Relaxed structures from a DFT study of the (105)[010] symmetric tilt grain boundary in C11b WSi2

They can include metastable forms and reference structures, such as a clean host or a free molecule. Learned potentials proposed many of the starting structures, and made any amorphous part.

One form of the boundary (WSi2), relaxed in r2SCAN:
{"group": "Cmcm", "cell": {"a": 3.212, "b": 17.854, "c": 25.766}, "sites": [["Si", "4c", 0, 0.1066, 0.25], ["Si", "4c", 0, 0.3347, 0.25], ["Si", "8f", 0, 0.0163, 0.1155], ["Si", "8f", 0, 0.045, 0.7054], ["Si", "8f", 0, 0.1455, 0.5652], ["Si", "8f", 0, 0.1817, 0.172], ["Si", "8f", 0, 0.2058, 0.6593], ["Si", "8f", 0, 0.3061, 0.5095], ["Si", "8f", 0, 0.369, 0.5983], ["Si", "8f", 0, 0.4675, 0.0451], ["W", "4c", 0, 0.279, 0.75], ["W", "8f", 0, 0.0809, 0.0261], ["W", "8f", 0, 0.2437, 0.0828], ["W", "8f", 0, 0.4041, 0.1379], ["W", "8f", 0, 0.4333, 0.6849]]}

One form of the boundary (WSi2), relaxed in r2SCAN:
{"group": "Cmc2_1", "cell": {"a": 3.212, "b": 17.854, "c": 26.032}, "sites": [["Si", "4a", 0, 0.0052, 0.6426], ["Si", "4a", 0, 0.0229, 0.9096], ["Si", "4a", 0, 0.0572, 0.2316], ["Si", "4a", 0, 0.1067, 0.7777], ["Si", "4a", 0, 0.1348, 0.4626], ["Si", "4a", 0, 0.1565, 0.0896], ["Si", "4a", 0, 0.1714, 0.6977], ["Si", "4a", 0, 0.189, 0.8541], ["Si", "4a", 0, 0.1946, 0.3671], ["Si", "4a", 0, 0.2173, 0.1811], ["Si", "4a", 0, 0.2952, 0.5161], ["Si", "4a", 0, 0.3174, 0.0357], ["Si", "4a", 0, 0.3285, 0.7548], ["Si", "4a", 0, 0.3602, 0.4283], ["Si", "4a", 0, 0.3813, 0.1253], ["Si", "4a", 0, 0.4465, 0.8029], ["Si", "4a", 0, 0.4571, 0.5709], ["Si", "4a", 0, 0.4792, 0.9818], ["W", "4a", 0, 0.0706, 0.5544], ["W", "4a", 0, 0.0922, 0.0005], ["W", "4a", 0, 0.2316, 0.6083], ["W", "4a", 0, 0.2538, 0.9434], ["W", "4a", 0, 0.2798, 0.2733], ["W", "4a", 0, 0.3928, 0.6615], ["W", "4a", 0, 0.4128, 0.8952], ["W", "4a", 0, 0.423, 0.343], ["W", "4a", 0, 0.446, 0.2146]]}

One form of the boundary (WSi2), relaxed in r2SCAN:
{"group": "Cmc2_1", "cell": {"a": 3.212, "b": 17.854, "c": 25.992}, "sites": [["Si", "4a", 0, 0.0138, 0.6234], ["Si", "4a", 0, 0.0221, 0.8913], ["Si", "4a", 0, 0.0364, 0.3007], ["Si", "4a", 0, 0.0469, 0.2116], ["Si", "4a", 0, 0.1169, 0.7537], ["Si", "4a", 0, 0.1409, 0.4438], ["Si", "4a", 0, 0.1494, 0.0763], ["Si", "4a", 0, 0.1834, 0.8385], ["Si", "4a", 0, 0.2044, 0.3549], ["Si", "4a", 0, 0.292, 0.6941], ["Si", "4a", 0, 0.2998, 0.1663], ["Si", "4a", 0, 0.3029, 0.5009], ["Si", "4a", 0, 0.3095, 0.0185], ["Si", "4a", 0, 0.3382, 0.7829], ["Si", "4a", 0, 0.3653, 0.4107], ["Si", "4a", 0, 0.3829, 0.1012], ["Si", "4a", 0, 0.4622, 0.5522], ["Si", "4a", 0, 0.4734, 0.962], ["W", "4a", 0, 0.0764, 0.5319], ["W", "4a", 0, 0.0855, 0.9815], ["W", "4a", 0, 0.2391, 0.592], ["W", "4a", 0, 0.2474, 0.9274], ["W", "4a", 0, 0.2711, 0.2633], ["W", "4a", 0, 0.407, 0.6429], ["W", "4a", 0, 0.4085, 0.8696], ["W", "4a", 0, 0.4271, 0.322], ["W", "4a", 0, 0.4363, 0.1927]]}

The cleaved cell (36 Si and 18 W atoms), relaxed in r2SCAN:
54
Lattice="3.2116 0 0 -1.6058 8.9269 0 0 0 38.7657" pbc="T T F"
Si 1.607 6.774 6.934
W 0.001 4.892 7.449
Si 1.607 2.936 7.781
Si 0.001 0.836 8.19
W 0.001 7.74 8.734
Si 1.607 5.736 9.226
Si 0.001 3.726 9.656
W 1.607 1.724 10.108
Si 1.607 8.637 10.547
Si 0.001 6.64 11.064
W 1.607 4.62 11.564
Si 0.001 2.61 11.981
Si 1.607 0.575 12.449
W 1.607 7.495 12.942
Si 0.001 5.489 13.407
Si 1.607 3.472 13.893
W 0.001 1.449 14.315
Si 0.001 8.355 14.784
Si 1.607 6.342 15.313
W 0.001 4.363 15.788
Si 1.607 2.344 16.174
Si 0.001 0.294 16.61
W 0.001 7.223 17.182
Si 1.607 5.26 17.752
Si 0.001 3.247 18.079
W 1.607 1.189 18.407
Si 1.607 8.112 18.927
Si 0.001 1.898 20.084
W 1.607 3.938 20.092
Si 0.001 5.97 20.165
Si 1.607 8.123 21.228
W 1.607 1.183 21.761
Si 0.001 3.234 22.098
Si 1.607 5.241 22.428
W 0.001 7.206 22.957
Si 0.001 0.285 23.553
Si 1.607 2.334 24
W 0.001 4.351 24.389
Si 1.607 6.332 24.85
Si 0.001 8.348 25.375
W 0.001 1.449 25.848
Si 1.607 3.468 26.294
Si 0.001 5.49 26.766
W 1.607 7.493 27.198
Si 1.607 0.594 27.709
Si 0.001 2.597 28.216
W 1.607 4.611 28.645
Si 0.001 6.607 29.106
Si 1.607 8.617 29.54
W 1.607 1.696 30.032
Si 0.001 3.722 30.566
Si 1.607 5.816 30.979
W 0.001 7.772 31.313
Si 0.001 0.727 31.832
